Relaxed point defects in WMo4Si3 (I4/mcm)

Each is one defect in a periodic cell, named by the atoms that it adds and removes. Nearby atoms may have rearranged, and its site needn't be the most stable one. Unless it was free, the lattice is the bulk crystal's, which may come from another functional.

Cu in place of one W atom (CuMo24Si18W5), relaxed in r2SCAN:
48
Lattice="0 9.6201 0 -9.6201 0 0 4.8101 -4.8101 7.4" pbc="T T T"
Mo -2.147 0.746 0.003
Mo -4.062 2.661 0.003
Mo -5.547 6.965 0.003
Mo -7.463 8.881 0.003
Si -1.572 3.236 0.082
Si -8.038 6.39 0.082
W -4.805 0.003 1.235
Si 0.005 0.003 1.235
Si -4.805 4.813 1.235
Cu 0.005 4.814 1.235
Si -8.038 3.236 2.388
Si -1.572 6.39 2.388
Si -6.412 -1.604 2.471
Mo -2.147 -0.74 2.467
Mo -7.463 0.745 2.467
Si -3.198 1.61 2.472
Mo -0.72 2.17 2.475
Mo -5.547 2.661 2.467
Mo -2.638 4.088 2.476
Mo -6.972 5.538 2.476
Mo -4.062 6.965 2.467
Mo 0.73 7.456 2.476
W -4.805 0.003 3.719
Si 0.005 0.003 3.706
Si -4.805 4.813 3.705
W 0.005 4.813 3.689
Si 1.611 -3.202 4.948
Mo -5.556 -2.651 4.928
Mo -0.745 -2.154 4.943
Si -3.199 -1.602 4.923
Mo 2.162 -0.748 4.928
Mo -2.151 0.754 4.928
Si -6.41 1.608 4.923
Mo 0.756 2.159 4.943
Mo -4.054 2.657 4.928
Si -1.6 3.208 4.948
Mo 2.659 4.062 4.943
Mo -2.649 5.564 4.942
W -4.805 0.003 6.181
Si 0.005 0.003 6.165
Si -4.805 4.813 6.165
W 0.005 4.813 6.151
Si -1.602 -3.2 7.399
Mo -4.08 -2.64 7.395
Mo -2.162 -0.722 7.395
Mo 2.173 0.728 7.395
Mo 4.09 2.646 7.395
Si 1.612 3.206 7.399

Cu in place of one Mo atom (CuMo23Si18W6), relaxed in r2SCAN:
48
Lattice="0 9.6201 0 -9.6201 0 0 4.8101 -4.8101 7.4" pbc="T T T"
Mo -2.133 0.761 0
Si -6.482 1.646 0
Cu -8.986 2.17 0
Mo -4.096 2.649 0
Si -1.584 3.18 0
Mo -6.995 4.1 0
Mo -2.646 5.522 0
Si -8.006 6.46 0
Mo -5.533 6.949 0
Mo -0.737 7.466 0
Si -3.192 8.018 0
Mo -7.472 8.923 0
W -4.823 0.006 1.229
Si 0.014 0.037 1.234
Si -4.825 4.799 1.23
W 0.04 4.785 1.234
Si -1.602 6.408 2.444
Mo -2.148 -0.74 2.462
Mo -7.472 0.713 2.474
Si -3.193 1.619 2.459
Mo -0.72 2.153 2.515
Mo -5.551 2.644 2.46
Si -7.998 3.193 2.476
Mo -2.657 4.076 2.467
Mo -6.966 5.558 2.47
Mo -4.058 6.957 2.455
Mo 0.721 7.464 2.458
Si -6.415 7.996 2.469
W -4.801 0 3.695
Si -0.007 -0.011 3.705
Si -4.817 4.799 3.696
W 0.01 4.811 3.705
Si 1.617 -3.191 4.941
Mo -5.53 -2.657 4.885
Mo -0.741 -2.166 4.94
Si -3.188 -1.617 4.924
Mo 2.153 -0.734 4.933
Mo -2.156 0.748 4.93
Mo 0.752 2.147 4.945
Mo -4.089 2.654 4.942
Si -1.605 3.186 4.931
Mo 2.662 4.07 4.938
Mo -2.662 5.523 4.926
Si 3.208 1.598 4.956
W -4.771 -0.025 6.166
Si -0.015 -0.011 6.17
Si -4.796 4.847 6.166
W -0.013 4.816 6.171

Cu in place of one Si atom (CuMo24Si17W6), relaxed in r2SCAN:
48
Lattice="0 9.6201 0 -9.6201 0 0 4.8101 -4.8101 7.4" pbc="T T T"
Si -6.433 1.621 0.006
Si -1.621 3.187 0.006
Si -8 6.433 0.006
Si -3.187 8 0.006
W -4.81 0 1.233
Cu 0 0 1.233
Si -4.81 4.81 1.233
W 0 4.81 1.233
Mo -2.195 -0.722 2.47
Mo -7.425 0.722 2.47
Si -3.187 1.621 2.46
Mo -0.722 2.195 2.47
Mo -5.54 2.654 2.468
Si -8 3.187 2.46
Mo -2.654 4.08 2.468
Mo -6.966 5.54 2.468
Si -1.621 6.433 2.46
Mo -4.08 6.966 2.468
Mo 0.722 7.425 2.47
Si -6.433 8 2.46
Si 0 0 3.633
W -4.81 0 3.7
Si -4.81 4.81 3.722
W 0 4.81 3.7
Si 1.615 -3.195 4.933
Mo -5.545 -2.652 4.938
Mo -0.735 -2.158 4.928
Si -3.195 -1.615 4.933
Mo 2.158 -0.735 4.928
Mo -2.158 0.735 4.928
Si 3.195 1.615 4.933
Mo 0.735 2.158 4.928
Mo -4.075 2.652 4.938
Si -1.615 3.195 4.933
Mo 2.652 4.075 4.938
Mo -2.652 5.545 4.938
Si 0 0 6.145
W -4.81 0 6.167
Si -4.81 4.81 6.233
W 0 4.81 6.167
Mo 2.615 -4.088 7.397
Mo -4.088 -2.615 7.397
Mo 0.73 -2.156 7.399
Mo -2.156 -0.73 7.399
Mo 2.156 0.73 7.399
Mo -0.73 2.156 7.399
Mo 4.088 2.615 7.397
Mo -2.615 4.088 7.397
